Relaxed structures from a DFT study of HI adsorbed on Co/Si-terminated CoSi(100)

They can include metastable forms and reference structures, such as a clean host or a free molecule. Learned potentials proposed many of the starting structures, and made any amorphous part.

A slab (Co48HISi48), relaxed in rev-vdW-DF2 with the first 48 atoms held:
98
Lattice="12.4992 0 0 -3.1248 9.3744 0 0 0 25" pbc="T T F"
Co 0 2.219 6
Co 6.25 2.219 6
Co 3.125 5.344 6
Co 9.374 5.344 6
Co 0 8.469 6
Co 6.25 8.469 6
Si 0.983 0 6.055
Si 7.232 0 6.055
Si 4.107 3.125 6.055
Si 10.357 3.125 6.055
Si 0.983 6.25 6.055
Si 7.232 6.25 6.055
Si 4.687 0.58 6.874
Si 10.937 0.58 6.874
Co 2.468 1.562 6.929
Co 8.718 1.562 6.929
Si 1.562 3.704 6.874
Si 7.812 3.704 6.874
Co -0.657 4.687 6.929
Co 5.593 4.687 6.929
Si -1.562 6.829 6.874
Si 4.687 6.829 6.874
Co 2.468 7.812 6.929
Co 8.718 7.812 6.929
Co 4.687 2.468 8.21
Co 10.937 2.468 8.21
Co 1.562 5.593 8.21
Co 7.812 5.593 8.21
Co -1.562 8.718 8.21
Co 4.687 8.718 8.21
Si 0.58 1.562 8.264
Si 6.829 1.562 8.264
Si 3.704 4.687 8.264
Si 9.954 4.687 8.264
Si 0.58 7.812 8.264
Si 6.829 7.812 8.264
Co 5.344 0 9.139
Co 11.594 0 9.139
Si 3.125 0.983 9.084
Si 9.374 0.983 9.084
Co 2.219 3.125 9.139
Co 8.469 3.125 9.139
Si 0 4.107 9.084
Si 6.25 4.107 9.084
Co -0.906 6.25 9.139
Co 5.344 6.25 9.139
Si 3.125 7.232 9.084
Si 9.374 7.232 9.084
Co 0.017 2.214 10.422
Co 6.262 2.215 10.427
Co 3.136 5.342 10.427
Co 9.386 5.337 10.426
Co 0.012 8.465 10.427
Co 6.263 8.475 10.429
Si 7.235 0.002 10.496
Si 4.107 3.121 10.491
Si 10.361 3.124 10.485
Si 0.983 6.249 10.493
Si 7.234 6.248 10.486
Si -2.139 9.372 10.493
Si 4.694 0.569 11.305
Si 10.957 0.568 11.297
Co 2.489 1.536 11.314
Co 8.729 1.557 11.34
Si 1.569 3.694 11.304
Si 7.825 3.691 11.322
Co -0.637 4.659 11.306
Co 5.603 4.666 11.301
Si -1.557 6.816 11.303
Si 4.692 6.824 11.306
Co 2.485 7.787 11.315
Co 8.735 7.782 11.309
Co 4.737 2.493 12.615
Co 10.992 2.486 12.596
Co 1.604 5.613 12.611
Co 7.848 5.603 12.601
Co -1.519 8.733 12.611
Co 4.732 8.739 12.617
Si 0.613 1.544 12.845
Si 6.85 1.536 12.828
Si 3.727 4.677 12.837
Si 9.972 4.65 12.813
Si 0.603 7.788 12.843
Si 6.865 7.783 12.843
Co 2.214 3.073 13.409
Si 6.314 4.084 13.445
Co -0.926 6.187 13.408
Co 5.334 6.2 13.415
Co 2.208 9.322 13.412
Co 8.473 9.317 13.402
Si 3.222 0.946 13.478
Si 9.496 0.913 13.453
Co 8.473 3.026 13.515
Si 0.094 4.068 13.473
Si 3.219 7.196 13.481
Si 9.466 7.184 13.474
I 8.575 3.308 16.053
H 9.843 2.39 16.588

A slab (Co48HISi48), relaxed in rev-vdW-DF2 with the first 48 atoms held:
98
Lattice="12.4992 0 0 -3.1248 9.3744 0 0 0 25" pbc="T T F"
Co 0 2.219 6
Co 6.25 2.219 6
Co 3.125 5.344 6
Co 9.374 5.344 6
Co 0 8.469 6
Co 6.25 8.469 6
Si 0.983 0 6.055
Si 7.232 0 6.055
Si 4.107 3.125 6.055
Si 10.357 3.125 6.055
Si 0.983 6.25 6.055
Si 7.232 6.25 6.055
Si 4.687 0.58 6.874
Si 10.937 0.58 6.874
Co 2.468 1.562 6.929
Co 8.718 1.562 6.929
Si 1.562 3.704 6.874
Si 7.812 3.704 6.874
Co -0.657 4.687 6.929
Co 5.593 4.687 6.929
Si -1.562 6.829 6.874
Si 4.687 6.829 6.874
Co 2.468 7.812 6.929
Co 8.718 7.812 6.929
Co 4.687 2.468 8.21
Co 10.937 2.468 8.21
Co 1.562 5.593 8.21
Co 7.812 5.593 8.21
Co -1.562 8.718 8.21
Co 4.687 8.718 8.21
Si 0.58 1.562 8.264
Si 6.829 1.562 8.264
Si 3.704 4.687 8.264
Si 9.954 4.687 8.264
Si 0.58 7.812 8.264
Si 6.829 7.812 8.264
Co 5.344 0 9.139
Co 11.594 0 9.139
Si 3.125 0.983 9.084
Si 9.374 0.983 9.084
Co 2.219 3.125 9.139
Co 8.469 3.125 9.139
Si 0 4.107 9.084
Si 6.25 4.107 9.084
Co -0.906 6.25 9.139
Co 5.344 6.25 9.139
Si 3.125 7.232 9.084
Si 9.374 7.232 9.084
Co 0.012 2.215 10.427
Co 6.263 2.228 10.429
Co 3.138 5.339 10.427
Co 9.392 5.339 10.421
Co 0.01 8.467 10.426
Co 6.261 8.462 10.425
Si 7.233 -0.001 10.486
Si 4.11 3.127 10.498
Si 10.36 3.122 10.493
Si 0.982 6.245 10.491
Si 7.236 6.249 10.485
Si -2.142 9.373 10.493
Si 4.691 0.573 11.305
Si 10.942 0.566 11.303
Co 2.485 1.537 11.315
Co 8.734 1.532 11.31
Si 1.569 3.693 11.305
Si 7.832 3.693 11.298
Co -0.636 4.66 11.314
Co 5.604 4.684 11.345
Si -1.556 6.818 11.305
Si 4.699 6.818 11.319
Co 2.477 7.79 11.298
Co 8.737 7.784 11.306
Co 4.732 2.486 12.617
Co 10.981 2.483 12.61
Co 1.614 5.618 12.615
Co 7.868 5.61 12.594
Co -1.521 8.738 12.612
Co 4.725 8.73 12.601
Si 0.603 1.538 12.843
Si 6.865 1.533 12.845
Si 3.726 4.66 12.83
Si 9.988 4.668 12.845
Si 0.603 7.801 12.837
Si 6.846 7.776 12.815
Co 2.208 3.072 13.413
Co 8.473 3.068 13.403
Co -0.91 6.197 13.409
Si 3.192 7.21 13.442
Co 2.211 9.324 13.416
Co 8.448 9.312 13.408
Si 3.219 0.945 13.481
Si 9.466 0.935 13.475
Si 6.371 4.036 13.455
Si 0.097 4.071 13.477
Co 5.34 6.16 13.516
Si 9.468 7.192 13.474
I 5.618 6.272 16.063
H 4.781 7.628 16.5

A slab (Co48HISi48), relaxed in rev-vdW-DF2 with the first 48 atoms held:
98
Lattice="12.4992 0 0 -3.1248 9.3744 0 0 0 25" pbc="T T F"
Co 0 2.219 6
Co 6.25 2.219 6
Co 3.125 5.344 6
Co 9.374 5.344 6
Co 0 8.469 6
Co 6.25 8.469 6
Si 0.983 0 6.055
Si 7.232 0 6.055
Si 4.107 3.125 6.055
Si 10.357 3.125 6.055
Si 0.983 6.25 6.055
Si 7.232 6.25 6.055
Si 4.687 0.58 6.874
Si 10.937 0.58 6.874
Co 2.468 1.562 6.929
Co 8.718 1.562 6.929
Si 1.562 3.704 6.874
Si 7.812 3.704 6.874
Co -0.657 4.687 6.929
Co 5.593 4.687 6.929
Si -1.562 6.829 6.874
Si 4.687 6.829 6.874
Co 2.468 7.812 6.929
Co 8.718 7.812 6.929
Co 4.687 2.468 8.21
Co 10.937 2.468 8.21
Co 1.562 5.593 8.21
Co 7.812 5.593 8.21
Co -1.562 8.718 8.21
Co 4.687 8.718 8.21
Si 0.58 1.562 8.264
Si 6.829 1.562 8.264
Si 3.704 4.687 8.264
Si 9.954 4.687 8.264
Si 0.58 7.812 8.264
Si 6.829 7.812 8.264
Co 5.344 0 9.139
Co 11.594 0 9.139
Si 3.125 0.983 9.084
Si 9.374 0.983 9.084
Co 2.219 3.125 9.139
Co 8.469 3.125 9.139
Si 0 4.107 9.084
Si 6.25 4.107 9.084
Co -0.906 6.25 9.139
Co 5.344 6.25 9.139
Si 3.125 7.232 9.084
Si 9.374 7.232 9.084
Co 0.012 2.215 10.427
Co 6.263 2.225 10.429
Co 3.137 5.34 10.426
Co 9.392 5.339 10.422
Co 0.011 8.467 10.426
Co 6.261 8.462 10.426
Si 4.11 3.127 10.496
Si 10.36 3.122 10.493
Si 0.982 6.246 10.491
Si 7.237 6.249 10.485
Si -2.142 9.373 10.493
Si 4.109 9.373 10.486
Si 4.691 0.574 11.306
Si 10.942 0.566 11.303
Co 2.484 1.538 11.315
Co 8.735 1.532 11.309
Si 1.568 3.694 11.305
Si 7.832 3.693 11.297
Co -0.636 4.66 11.314
Co 5.604 4.682 11.34
Si -1.556 6.818 11.305
Si 4.7 6.816 11.322
Co 2.479 7.79 11.301
Co 8.737 7.784 11.306
Co 4.732 2.489 12.617
Co 10.98 2.483 12.61
Co 1.613 5.618 12.614
Co 7.867 5.611 12.595
Co -1.521 8.738 12.611
Co 4.723 8.729 12.602
Si 0.602 1.538 12.842
Si 6.865 1.533 12.842
Si 3.726 4.66 12.828
Si 9.988 4.669 12.845
Si 0.603 7.801 12.837
Si 6.846 7.775 12.812
Co 2.207 3.072 13.413
Co 8.472 3.068 13.403
Co -0.911 6.198 13.409
Si 3.189 7.208 13.446
Co 2.209 9.325 13.415
Co 8.448 9.312 13.408
Si 3.219 0.946 13.481
Si 9.466 0.935 13.475
Si 6.371 4.037 13.452
Si 0.096 4.071 13.478
Co 5.348 6.151 13.514
Si 9.468 7.193 13.474
I 5.463 6.434 16.053
H 6.731 5.505 16.57
